Relaxed point defects in Bi2Ge3O9 (P63/m)

Each is one defect in a periodic cell, named by the atoms that it adds and removes. Nearby atoms may have rearranged, and its site needn't be the most stable one. Unless it was free, the lattice is the bulk crystal's, which may come from another functional.

Ru in place of one Bi atom (Bi11Ge18O54Ru, charge -1), relaxed in HSE06:
84
Lattice="0 0 9.9035 10.5022 6.0635 0 0 12.1269 0" pbc="T T T"
Ru 0.003 4.048 0.058
Bi 3.503 10.097 0.231
Bi 6.996 16.16 0.268
O 2.252 3.678 0.939
O 1.784 7.964 0.943
O 9.074 8.327 0.931
O 6.223 9.689 0.941
O 9.699 12.236 0.945
O 2.491 12.675 0.94
O 6.558 6.799 1.271
O 4.857 14.397 1.254
O 9.617 15.187 1.265
O 4.644 4.964 2.127
O 8.976 5.621 2.143
O 7.391 13.665 2.137
Ge 3.003 4.327 2.39
Ge 9.242 7.363 2.391
O 4.003 7.773 2.445
O 5.275 11.704 2.444
Ge 8.761 12.56 2.397
Ge 5.317 6.588 2.466
Ge 2.255 7.396 2.523
Ge 6.475 10.377 2.522
O 1.234 10.842 2.452
Ge 1.776 12.547 2.523
Ge 5.646 13.434 2.464
Ge 10.054 16.357 2.469
O 0.446 1.51 2.863
O 1.966 5.7 2.85
O 8.088 10.976 2.854
O 2.747 3.322 3.786
O 8.494 8.101 3.777
O 9.757 12.84 3.795
O 1.719 8.349 3.885
O 5.91 9.442 3.885
O 2.876 12.533 3.88
O 5.994 6.417 4.082
O 5.446 14.113 4.075
O 9.565 15.845 4.081
Bi 7.007 4.045 4.704
Bi 3.501 10.108 4.661
Bi 10.501 10.099 4.681
Bi 6.9 8.023 5.191
Bi 3.608 14.095 5.192
Bi 10.499 14.263 5.198
O 0.945 2.584 5.926
O 5.297 3.887 5.996
O 0.762 5.565 5.956
O 7.736 5.606 5.988
O 4.456 8.667 5.976
O 1.769 10.008 5.968
O 8.793 9.986 5.956
O 4.276 11.657 5.968
O 7.992 14.769 6
Ge 0.497 1.788 7.421
O 3.028 4.419 7.408
Ge 4.782 4.734 7.433
Ge 1.704 5.594 7.43
Ge 8.712 5.618 7.436
O 5.139 6.456 7.41
O 2.332 7.269 7.402
O 9.318 7.294 7.426
Ge 4.002 7.83 7.437
O 6.538 10.505 7.407
Ge 1.283 10.807 7.44
Ge 8.303 10.8 7.427
Ge 5.218 11.672 7.436
O 1.634 12.533 7.425
O 8.658 12.535 7.401
O 5.841 13.344 7.415
Ge 7.51 13.898 7.434
O 10.026 16.576 7.421
O 0.956 2.588 8.891
O 5.27 3.965 8.921
O 0.815 5.607 8.921
O 7.79 5.566 8.916
O 4.464 8.661 8.896
O 1.781 9.976 8.886
O 8.746 10.036 8.922
O 4.258 11.649 8.888
O 7.925 14.701 8.926
Bi 3.216 2.155 9.657
Bi 0.029 7.772 9.661
Bi 7.267 8.264 9.664

Ru in place of one Bi atom (Bi11Ge18O54Ru, charge -2, atomic moments summing to 1 μB), loosely relaxed in HSE06:
84
Lattice="0 0 9.9035 10.5022 6.0635 0 0 12.1269 0" pbc="T T T"
Ru 0.131 4.102 0.04
Bi 7.562 8.079 0.046
Bi 3.438 10.146 0.227
Bi 6.897 4.212 0.351
O 2.259 3.743 0.909
O 6.073 6.498 0.884
O 2.02 7.862 0.876
O 9.852 12.075 0.905
O 2.407 12.676 0.99
O 9.538 8.955 1.083
O 6.316 9.407 1.163
O 4.83 14.422 1.269
O 9.941 14.416 1.727
O 8.741 17.039 1.669
O 7.428 13.765 2.095
O 5.344 11.719 2.219
Ge 9.096 7.62 2.302
O 1.115 10.652 2.281
Ge 8.932 12.776 2.312
Ge 2.917 4.311 2.442
Ge 5.295 6.53 2.44
Ge 5.701 13.44 2.409
Ge 9.947 16.073 2.425
O 4.59 4.881 2.523
Ge 6.577 10.452 2.532
Ge 1.611 12.363 2.514
Ge 2.271 7.406 2.559
O 4.022 7.735 2.687
O 8.148 11.169 2.733
O 1.893 5.71 2.86
O 0.205 1.134 2.997
O 2.562 3.16 3.688
O 6.366 6.584 3.824
O 8.642 8.495 3.848
O 1.677 8.352 3.897
O 2.748 12.389 3.872
O 9.681 12.775 3.916
O 5.992 9.714 4.019
O 5.394 14.018 4.04
O 9.538 15.817 4.127
Bi 10.247 10.191 4.589
Bi 3.555 10.111 4.694
Bi 7.075 16.17 4.713
Bi 3.529 14.02 5.091
Bi 6.98 8.18 5.171
Bi 10.479 14.217 5.253
O 0.751 2.72 5.916
O 7.77 5.644 5.938
O 4.526 8.606 5.898
O 8.575 10.187 5.909
O 5.331 3.907 5.962
O 0.557 5.663 5.989
O 4.352 11.677 5.99
O 1.904 10.016 6.098
O 8 14.762 6.054
O 2.979 4.448 7.109
Ge 1.706 5.643 7.282
O 2.324 7.321 7.294
O 10.03 16.64 7.34
Ge 0.431 1.883 7.396
Ge 4.729 4.715 7.388
Ge 8.687 5.646 7.42
O 5.082 6.443 7.435
Ge 4.011 7.855 7.39
O 1.585 12.633 7.384
O 9.283 7.329 7.518
Ge 1.276 10.888 7.465
Ge 8.299 10.894 7.493
Ge 5.223 11.752 7.506
O 5.869 13.411 7.522
O 8.681 12.619 7.603
Ge 7.536 13.999 7.565
O 6.546 10.604 7.654
O 4.37 8.837 8.768
O 8.965 10.008 8.82
O 0.97 2.697 8.863
O 5.088 3.941 8.897
O 1.024 5.617 8.898
O 7.712 5.609 8.854
O 4.167 11.756 8.902
O 1.652 10.128 8.997
O 7.977 14.861 9.003
Bi 3.266 2.127 9.695
Bi 0.209 7.627 9.658

Ru in place of one Bi atom (Bi11Ge18O54Ru, charge -3), loosely relaxed in HSE06:
84
Lattice="0 0 9.9035 10.5022 6.0635 0 0 12.1269 0" pbc="T T T"
Bi 3.367 10.26 0.22
Bi 7.038 4.082 0.301
O 2.682 3.92 0.876
O 1.842 8.552 0.872
O 5.878 9.576 0.942
O 6.023 6.245 0.983
O 2.719 12.802 1.02
O 9.562 15.677 0.96
Ru 1.146 5.408 1.169
O 5.164 14.468 1.157
O 10.03 12.835 1.253
O 8.196 8.278 1.542
Ge 2.175 7.249 2.103
O 1.176 11.092 2.294
O 7.53 13.778 2.302
Ge 6.515 10.354 2.375
O 8.169 10.955 2.384
O 5.399 11.764 2.382
Ge 10.07 16.482 2.422
O 0.387 1.671 2.512
O 8.84 5.648 2.497
Ge 5.2 6.364 2.508
O 3.941 7.597 2.451
Ge 8.819 12.596 2.492
Ge 1.855 12.802 2.549
Ge 5.763 13.499 2.46
Ge 2.971 3.981 2.616
Ge 9.16 7.374 2.656
O 4.516 4.758 2.977
O 2.889 2.337 3.249
O 1.549 4.8 3.23
O 1.707 8.092 3.663
O 6.273 6.533 3.894
O 6.117 9.54 3.873
O 9.66 15.597 3.88
O 2.637 12.198 4.043
O 9.552 12.567 4.076
O 5.478 13.993 4.128
O 8.829 8.012 4.249
Bi 3.496 9.944 4.444
Bi 6.928 4.035 4.772
Bi 10.355 10.169 4.774
Bi 0.137 8.066 5.096
Bi 6.943 8.066 5.248
Bi 3.609 13.706 5.204
O 4.424 8.537 5.802
O 4.308 11.554 5.817
O 1.075 2.696 5.877
O 5.139 4.073 5.917
O 1.876 9.824 5.863
O 7.94 14.754 6.044
O 0.704 5.583 6.128
O 7.657 5.62 6.068
O 8.743 9.856 6.236
O 1.702 12.484 6.93
O 10.05 16.559 7.118
Ge 1.302 10.8 7.196
Ge 0.661 1.785 7.322
O 5.794 13.331 7.295
Ge 8.78 5.631 7.412
O 9.489 7.259 7.394
O 2.288 7.356 7.388
Ge 3.957 7.913 7.369
O 6.379 10.447 7.374
Ge 5.139 11.668 7.37
Ge 4.77 4.826 7.45
O 5.111 6.558 7.528
O 8.514 12.401 7.549
Ge 7.484 13.849 7.467
O 3.016 4.562 7.647
Ge 1.646 5.687 7.596
Ge 8.146 10.669 7.652
O 4.333 8.92 8.729
O 4.079 11.809 8.735
O 1.212 2.399 8.829
O 5.45 3.935 8.769
O 1.65 10.192 8.79
O 7.95 14.655 8.935
O 8.006 5.57 8.965
O 0.748 5.838 9.078
O 8.391 9.875 9.163
Bi 3.327 2.224 9.574
Bi 0.073 8.219 9.571
Bi 7.048 8.191 9.709

Ru in place of one Bi atom (Bi11Ge18O54Ru, charge +3), loosely relaxed in HSE06:
84
Lattice="0 0 9.9035 10.5022 6.0635 0 0 12.1269 0" pbc="T T T"
Ru 0.182 4.511 0.085
Bi 6.854 4.034 0.223
Bi 3.589 9.852 0.333
O 5.41 14.123 0.785
O 6.192 6.481 1.039
O 1.881 8.083 0.956
O 8.718 8.217 0.989
O 5.99 9.451 0.965
O 10.02 12.148 1.048
O 2.783 13.086 1.147
O 1.358 4.017 1.276
O 9.693 15.307 1.276
O 4.246 4.913 2.038
O 7.622 13.526 2.155
O 8.879 5.621 2.26
O 1.234 11.026 2.253
Ge 5.858 13.353 2.3
Ge 5.128 6.462 2.416
Ge 9.187 7.347 2.419
O 5.378 11.664 2.419
O 3.962 7.782 2.532
Ge 6.475 10.255 2.451
Ge 8.885 12.347 2.456
Ge 1.824 12.687 2.53
Ge 10.103 16.471 2.506
Ge 2.667 4.482 2.643
Ge 2.194 7.572 2.606
O 8.179 10.727 2.604
O 0.413 1.611 2.728
O 1.81 5.92 3.126
O 5.38 14.274 3.712
O 2.511 3.222 3.779
O 6.003 6.331 3.927
O 8.619 8.054 3.941
O 1.597 8.606 3.859
O 5.948 9.425 3.888
O 9.74 12.706 3.92
O 2.805 12.52 3.976
O 9.595 15.902 4.092
Bi 7.151 4.139 4.651
Bi 10.248 9.563 4.67
Bi 3.53 10.23 4.745
Bi 3.764 14.095 5.08
Bi 6.761 7.961 5.21
Bi 10.393 14.281 5.195
O 0.802 2.19 5.933
O 5.426 3.809 5.934
O 8.04 14.733 5.912
O 7.852 5.695 5.981
O 4.422 8.657 5.977
O 8.557 9.746 5.977
O 4.595 11.676 5.979
O 1.919 10.231 6.179
O 0.134 4.986 6.556
O 3.013 4.305 7.052
O 2.197 7.036 7.085
Ge 4.762 4.657 7.303
O 5.049 6.388 7.267
Ge 3.847 7.699 7.31
Ge 8.633 10.933 7.257
Ge 1.643 5.344 7.362
O 8.787 12.672 7.41
Ge 7.585 13.995 7.436
Ge 8.707 5.722 7.51
Ge 5.47 11.643 7.492
O 10.046 16.7 7.54
Ge 0.486 1.883 7.624
Ge 1.296 10.953 7.618
O 5.931 13.377 7.6
O 6.884 10.634 7.742
O 9.322 7.384 7.821
O 1.62 12.664 8.002
O 1.002 3.211 8.685
O 5.134 3.917 8.844
O 4.256 8.456 8.841
O 8.042 14.925 8.831
O 7.609 5.641 8.871
O 4.341 11.594 8.885
O 1.677 9.964 9.041
O 9.238 10.423 9.014
O 1.091 5.763 9.069
Bi 3.8 13.756 9.369
Bi 7.019 7.943 9.639
Bi 0.16 8.327 9.599

As in place of one Ge atom (AsBi12Ge17O54, charge +1), loosely relaxed in r2SCAN:
84
Lattice="0 0 9.9035 10.5022 6.0635 0 0 12.1269 0" pbc="T T T"
Bi 7.042 4.077 0.261
Bi 3.471 10.071 0.262
Bi 10.459 10.058 0.307
O 5.931 6.42 0.72
O 2.687 3.785 0.934
O 1.943 8.038 0.893
O 9.849 12.497 1.028
O 8.543 8.153 1.11
O 5.918 9.336 1.104
O 5.202 14.434 1.101
O 2.705 12.834 1.234
O 9.629 15.357 1.153
O 5.328 11.724 2.249
O 8.158 10.88 2.342
O 0.279 1.496 2.429
O 8.783 5.527 2.352
Ge 5.378 6.642 2.369
Ge 6.47 10.347 2.43
O 1.166 10.966 2.366
Ge 8.804 12.554 2.438
Ge 5.719 13.438 2.446
O 7.486 13.741 2.421
Ge 3.131 4.371 2.536
Ge 2.273 7.411 2.504
As 1.646 12.633 2.522
Ge 10 16.359 2.521
Ge 8.841 7.284 2.6
O 1.942 5.695 2.742
O 4.032 7.748 2.713
O 4.793 4.99 2.817
O 6.817 7.051 3.326
O 2.573 3.298 3.805
O 1.579 8.386 3.782
O 2.471 12.578 4.003
O 9.68 12.574 3.956
O 5.275 14.117 4.003
O 8.949 8.188 4.116
O 6.108 9.78 4.058
O 9.541 15.705 4.082
Bi 0.02 4.047 4.655
Bi 3.538 10.059 4.686
Bi 7.014 16.027 4.664
Bi 7.112 8.271 5.237
Bi 10.499 14.122 5.242
Bi 3.515 14.149 5.266
O 4.461 8.5 5.841
O 5.198 3.89 5.914
O 0.824 5.625 5.913
O 7.631 5.552 5.941
O 8.723 10.023 5.942
O 7.952 14.617 5.946
O 4.265 11.658 5.965
O 1.02 2.741 6.057
O 1.91 9.831 6.103
Ge 8.695 5.615 7.338
O 9.316 7.301 7.283
O 1.636 12.515 7.303
O 10.014 16.562 7.251
Ge 0.504 1.769 7.426
Ge 4.796 4.717 7.413
Ge 1.703 5.541 7.428
Ge 3.973 7.809 7.382
Ge 1.273 10.786 7.428
O 3.035 4.37 7.505
O 5.136 6.446 7.492
O 2.311 7.229 7.528
O 6.5 10.494 7.465
Ge 8.269 10.791 7.464
Ge 5.17 11.676 7.471
O 8.659 12.509 7.525
O 5.816 13.35 7.503
Ge 7.504 13.877 7.478
O 5.33 3.844 8.842
O 0.679 5.497 8.845
O 4.447 8.792 8.753
O 7.832 5.635 8.872
O 8.75 9.898 8.896
O 4.185 11.699 8.921
O 8.035 14.773 8.881
O 0.948 2.491 8.969
O 1.63 10.069 8.995
Bi 3.523 2.211 9.643
Bi 0.099 8.001 9.623
Bi 6.951 8.041 9.565

As in place of one Ge atom (AsBi12Ge17O54, charge -1), loosely relaxed in r2SCAN:
84
Lattice="0 0 9.9035 10.5022 6.0635 0 0 12.1269 0" pbc="T T T"
Bi 0.109 4.009 0.343
Bi 7.065 16.168 0.289
Bi 3.428 10.16 0.354
O 5.829 6.389 0.804
O 5.793 9.816 0.799
O 2.63 3.573 0.938
O 1.89 8.128 0.918
O 5.236 14.206 1.047
O 9.596 15.642 1.015
O 9.917 12.676 1.127
O 2.772 12.616 1.172
O 10.181 8.07 1.339
O 7.418 8.314 1.819
O 8.266 10.854 2.327
O 8.791 5.755 2.372
Ge 8.929 7.547 2.407
Ge 6.623 10.128 2.358
O 7.505 13.745 2.392
Ge 3.053 4.249 2.502
Ge 5.324 6.487 2.489
Ge 2.247 7.37 2.461
O 1.196 11.016 2.451
Ge 8.81 12.557 2.471
Ge 5.756 13.342 2.491
Ge 9.997 16.554 2.46
O 1.915 5.635 2.594
O 4.013 7.682 2.637
O 5.513 11.612 2.613
As 1.711 12.777 2.603
O 4.717 4.802 2.717
O 2.518 3.233 3.819
O 1.632 8.28 3.816
O 6.389 6.501 3.884
O 6.152 9.496 3.949
O 2.91 12.418 3.9
O 9.524 15.719 3.945
O 9.624 12.58 4.027
O 5.31 14.207 3.963
O 8.979 8.083 4.099
Bi 3.665 10.134 4.609
Bi 10.49 10.099 4.68
Bi 6.986 16.142 4.668
Bi 7.101 8.051 5.247
Bi 3.566 14.044 5.219
Bi 10.485 14.198 5.182
O 1.024 2.622 5.936
O 5.209 3.929 5.92
O 0.863 5.619 5.866
O 4.457 11.672 5.905
O 7.941 14.645 5.949
O 4.605 8.69 5.991
O 1.943 9.99 5.96
O 7.668 5.534 6.069
O 8.82 9.967 6.069
O 2.343 7.329 7.334
O 9.372 7.273 7.347
O 10.076 16.556 7.271
Ge 0.542 1.791 7.401
Ge 4.818 4.729 7.434
Ge 1.722 5.64 7.394
Ge 8.75 5.595 7.447
Ge 4.022 7.846 7.402
Ge 1.342 10.802 7.384
O 1.692 12.54 7.378
O 3.052 4.476 7.509
O 5.178 6.469 7.489
Ge 5.244 11.633 7.474
O 8.654 12.478 7.527
Ge 7.532 13.87 7.466
O 6.549 10.439 7.582
Ge 8.328 10.738 7.571
O 5.853 13.315 7.574
O 1.056 2.656 8.83
O 5.377 3.843 8.835
O 0.704 5.66 8.8
O 4.127 11.632 8.823
O 4.414 8.634 8.931
O 1.709 10.011 8.906
O 8.057 14.758 8.883
O 7.901 5.606 8.979
O 8.778 9.884 9.034
Bi 0.061 8.104 9.621
Bi 6.633 8.126 9.636
Bi 3.518 14.115 9.653

As in place of one Ge atom (AsBi12Ge17O54, atomic moments summing to 0.8 μB), loosely relaxed in r2SCAN:
84
Lattice="0 0 9.9035 10.5022 6.0635 0 0 12.1269 0" pbc="T T T"
Bi 0.124 4.052 0.29
Bi 3.49 10.139 0.318
Bi 7.057 16.135 0.297
O 2.623 3.731 0.833
O 5.822 6.448 0.866
O 1.979 8.064 0.852
O 5.793 9.646 0.854
O 9.652 15.623 1.011
O 5.157 14.32 1.12
O 10.066 12.692 1.199
O 2.677 12.753 1.156
O 7.774 8.388 1.651
O 0.093 1.766 1.794
O 7.528 13.762 2.24
O 8.744 5.7 2.335
Ge 6.677 10.151 2.319
O 8.303 10.895 2.26
Ge 8.841 12.592 2.447
Ge 3.04 4.251 2.464
Ge 5.264 6.501 2.536
Ge 2.186 7.347 2.45
Ge 9.003 7.453 2.511
O 1.122 11.129 2.485
O 5.537 11.623 2.457
Ge 5.786 13.357 2.457
Ge 9.973 16.525 2.474
As 1.694 12.835 2.58
O 1.886 5.61 2.7
O 4.693 4.807 2.755
O 3.936 7.657 2.76
O 2.543 3.059 3.643
O 1.464 8.348 3.683
O 6.432 6.546 3.84
O 6.202 9.482 3.881
O 2.87 12.429 3.894
O 5.413 14.112 4.012
O 9.468 15.736 3.967
O 9.526 12.595 4.064
O 8.98 8.031 4.175
Bi 3.594 10.096 4.608
Bi 6.991 4.041 4.665
Bi 10.443 10.114 4.689
Bi 3.617 14.038 5.19
Bi 10.433 14.208 5.194
Bi 7.073 8.067 5.262
O 5.193 3.953 5.903
O 0.821 5.619 5.895
O 4.534 8.612 5.916
O 1.868 9.952 5.927
O 4.348 11.63 5.945
O 1.018 2.681 5.964
O 7.667 5.575 6.05
O 8.765 9.973 6.029
O 7.973 14.727 5.987
O 1.687 12.529 7.323
O 10.055 16.553 7.315
Ge 0.542 1.782 7.391
Ge 4.808 4.725 7.432
Ge 1.72 5.611 7.394
Ge 8.733 5.603 7.443
O 2.322 7.302 7.391
O 9.368 7.277 7.376
Ge 4 7.838 7.39
Ge 1.322 10.795 7.365
O 3.042 4.443 7.518
O 5.155 6.465 7.526
Ge 8.302 10.756 7.535
Ge 5.223 11.656 7.47
O 8.652 12.491 7.483
O 5.838 13.34 7.453
Ge 7.526 13.882 7.455
O 6.528 10.461 7.554
O 5.363 3.83 8.834
O 0.72 5.611 8.831
O 1.024 2.582 8.877
O 4.446 8.709 8.853
O 1.753 10.004 8.872
O 4.205 11.705 8.899
O 8.022 14.698 8.926
O 7.855 5.591 8.963
O 8.803 9.914 8.986
Bi 3.523 2.087 9.62
Bi 0.119 8.114 9.615
Bi 6.694 8.053 9.623

As in place of one Ge atom (AsBi12Ge17O54, charge +1), loosely relaxed in HSE06:
84
Lattice="0 0 9.9035 10.5022 6.0635 0 0 12.1269 0" pbc="T T T"
Bi 7.006 4.055 0.227
Bi 3.523 10.052 0.239
Bi 10.465 10.107 0.286
O 5.954 6.436 0.742
O 2.683 3.685 0.998
O 1.863 8.121 0.963
O 9.818 12.571 1.035
O 9.61 15.508 1.046
O 8.55 8.123 1.107
O 5.956 9.397 1.066
O 5.226 14.364 1.059
O 2.674 12.766 1.193
O 8.159 10.894 2.345
O 5.34 11.729 2.299
O 0.31 1.476 2.43
Ge 5.371 6.622 2.377
Ge 6.48 10.36 2.429
O 1.153 10.952 2.442
Ge 5.73 13.437 2.448
O 8.786 5.547 2.472
Ge 2.279 7.416 2.509
As 1.665 12.602 2.516
Ge 8.803 12.556 2.456
O 7.489 13.738 2.453
Ge 9.978 16.368 2.501
Ge 3.11 4.372 2.552
O 1.933 5.702 2.649
Ge 8.916 7.297 2.591
O 4.032 7.746 2.638
O 4.766 4.982 2.789
O 6.762 7.01 3.38
O 2.572 3.382 3.884
O 1.67 8.306 3.879
O 9.703 12.567 3.95
O 6.121 9.75 4.029
O 2.511 12.618 3.967
O 5.243 14.156 3.962
O 9.54 15.591 3.997
O 8.918 8.213 4.085
Bi 0.013 4.019 4.687
Bi 3.494 10.067 4.712
Bi 7.05 16.056 4.682
Bi 3.533 2.051 5.248
Bi 0.009 8.031 5.236
Bi 7.087 8.249 5.206
O 5.248 3.865 5.939
O 7.715 5.558 5.912
O 4.454 8.583 5.9
O 0.997 2.674 6.041
O 0.761 5.603 5.966
O 1.808 9.923 6.021
O 8.738 9.986 5.965
O 4.217 11.654 5.984
O 7.972 14.662 5.966
O 3.02 4.39 7.427
Ge 4.778 4.703 7.402
Ge 1.706 5.571 7.43
Ge 8.701 5.614 7.359
O 5.137 6.422 7.405
O 9.327 7.287 7.359
Ge 4 7.794 7.389
O 6.497 10.501 7.427
Ge 1.27 10.792 7.436
Ge 8.257 10.788 7.447
Ge 5.176 11.678 7.444
O 1.632 12.516 7.413
O 5.814 13.345 7.428
O 10.013 16.565 7.367
Ge 0.504 1.767 7.453
O 2.331 7.244 7.456
O 8.639 12.503 7.462
Ge 7.495 13.868 7.451
O 7.761 5.598 8.834
O 4.472 8.679 8.82
O 5.257 3.866 8.864
O 0.752 5.549 8.889
O 1.732 10 8.924
O 8.755 9.963 8.905
O 4.249 11.665 8.923
O 7.968 14.729 8.885
O 0.939 2.56 8.952
Bi 0.083 8.049 9.64
Bi 6.949 8.037 9.583
Bi 3.522 2.175 9.671

As in place of one Ge atom (AsBi12Ge17O54, atomic moments summing to 0.8 μB), loosely relaxed in HSE06:
84
Lattice="0 0 9.9035 10.5022 6.0635 0 0 12.1269 0" pbc="T T T"
Bi 0.083 4.102 0.268
Bi 3.522 10.104 0.28
Bi 7.008 16.121 0.257
O 2.589 3.655 0.92
O 5.892 6.483 0.879
O 1.917 8.107 0.917
O 5.848 9.651 0.86
O 9.654 15.586 1.034
O 9.925 12.647 1.069
O 5.172 14.249 1.063
O 2.653 12.734 1.151
O 7.91 8.379 1.565
O 0.139 1.617 1.786
Ge 6.642 10.218 2.337
O 8.268 10.916 2.295
O 7.508 13.773 2.313
O 8.726 5.657 2.362
Ge 8.823 12.602 2.423
Ge 3.01 4.288 2.499
Ge 5.281 6.496 2.517
Ge 2.227 7.387 2.485
Ge 9.028 7.402 2.489
O 1.102 11.12 2.494
O 5.514 11.644 2.497
Ge 5.767 13.377 2.459
Ge 9.964 16.506 2.475
O 1.877 5.662 2.635
As 1.665 12.806 2.561
O 4.679 4.82 2.668
O 3.975 7.671 2.715
O 2.512 3.243 3.805
O 1.567 8.331 3.789
O 6.226 9.437 3.843
O 6.405 6.524 3.852
O 2.871 12.466 3.88
O 9.607 12.63 3.985
O 5.336 14.168 3.963
O 9.504 15.711 3.967
O 8.987 7.997 4.139
Bi 3.559 10.115 4.653
Bi 10.48 10.086 4.718
Bi 7.015 16.172 4.69
Bi 7.097 8.057 5.22
Bi 3.591 14.066 5.184
Bi 10.444 14.193 5.185
O 5.245 3.929 5.925
O 0.802 5.605 5.916
O 4.509 8.657 5.948
O 1.845 10.016 5.938
O 4.344 11.644 5.947
O 0.978 2.618 5.972
O 7.731 5.578 6.028
O 8.778 9.966 6.019
O 7.981 14.724 5.984
Ge 0.525 1.777 7.432
O 3.032 4.438 7.433
Ge 4.79 4.719 7.413
Ge 1.727 5.619 7.391
O 5.152 6.448 7.439
O 2.343 7.293 7.406
Ge 4.016 7.825 7.392
Ge 1.317 10.806 7.401
O 1.669 12.535 7.422
O 8.657 12.491 7.443
O 5.855 13.334 7.447
Ge 7.533 13.874 7.442
O 10.059 16.565 7.362
Ge 8.735 5.601 7.459
O 9.359 7.272 7.461
O 6.533 10.48 7.521
Ge 8.296 10.766 7.501
Ge 5.229 11.666 7.454
O 5.311 3.868 8.845
O 0.76 5.617 8.843
O 1.003 2.635 8.876
O 4.459 8.652 8.876
O 1.78 9.979 8.866
O 4.215 11.663 8.875
O 7.996 14.7 8.908
O 7.832 5.558 8.951
O 8.803 9.957 8.961
Bi 0.115 8.122 9.623
Bi 6.761 8.069 9.64
Bi 3.468 2.065 9.658

As in place of one Ge atom (AsBi12Ge17O54, charge -1), loosely relaxed in HSE06:
84
Lattice="0 0 9.9035 10.5022 6.0635 0 0 12.1269 0" pbc="T T T"
Bi 0.101 4 0.327
Bi 3.438 10.147 0.329
Bi 7.062 16.165 0.256
O 5.836 6.419 0.822
O 5.783 9.793 0.813
O 1.884 8.115 0.934
O 2.639 3.553 0.962
O 9.611 15.645 1.021
O 9.899 12.684 1.123
O 5.226 14.187 1.061
O 2.749 12.615 1.166
O 10.167 8.091 1.308
O 7.448 8.334 1.806
O 8.258 10.863 2.319
O 8.813 5.776 2.373
Ge 8.944 7.564 2.393
Ge 6.625 10.137 2.355
O 7.505 13.734 2.398
Ge 3.044 4.251 2.513
Ge 5.306 6.477 2.494
Ge 2.248 7.364 2.472
O 1.184 11.022 2.474
Ge 8.808 12.554 2.467
Ge 5.764 13.337 2.496
Ge 9.991 16.561 2.458
O 1.918 5.634 2.595
O 5.524 11.613 2.603
As 1.706 12.762 2.597
O 4.703 4.802 2.704
O 4.003 7.668 2.653
O 2.529 3.244 3.836
O 1.626 8.261 3.823
O 6.382 6.511 3.87
O 6.159 9.491 3.933
O 2.896 12.432 3.892
O 9.527 15.719 3.933
O 9.619 12.595 4.016
O 5.306 14.193 3.962
O 8.979 8.092 4.084
Bi 3.655 10.134 4.641
Bi 10.496 10.099 4.713
Bi 6.989 16.143 4.693
Bi 7.109 8.058 5.209
Bi 3.572 14.043 5.2
Bi 10.473 14.201 5.154
O 1.007 2.608 5.947
O 5.221 3.936 5.925
O 0.866 5.608 5.877
O 4.45 11.665 5.922
O 4.589 8.686 5.992
O 1.936 10.008 5.962
O 7.932 14.656 5.962
O 7.694 5.537 6.056
O 8.821 9.982 6.069
O 2.359 7.321 7.335
O 10.075 16.569 7.275
Ge 0.547 1.779 7.413
Ge 4.805 4.729 7.429
Ge 1.724 5.648 7.397
Ge 8.754 5.603 7.442
O 9.382 7.27 7.372
Ge 4.031 7.832 7.398
Ge 1.334 10.8 7.387
O 1.685 12.53 7.397
O 3.048 4.482 7.491
O 5.175 6.458 7.471
Ge 5.252 11.641 7.477
O 8.649 12.475 7.516
Ge 7.536 13.863 7.465
O 6.554 10.456 7.578
Ge 8.325 10.741 7.567
O 5.864 13.311 7.567
O 1.049 2.654 8.83
O 5.376 3.858 8.827
O 0.72 5.66 8.802
O 4.153 11.622 8.831
O 4.422 8.63 8.917
O 1.725 10.006 8.892
O 8.042 14.745 8.883
O 7.903 5.589 8.965
O 8.785 9.902 9.025
Bi 0.067 8.1 9.646
Bi 6.628 8.133 9.652
Bi 3.514 14.104 9.686
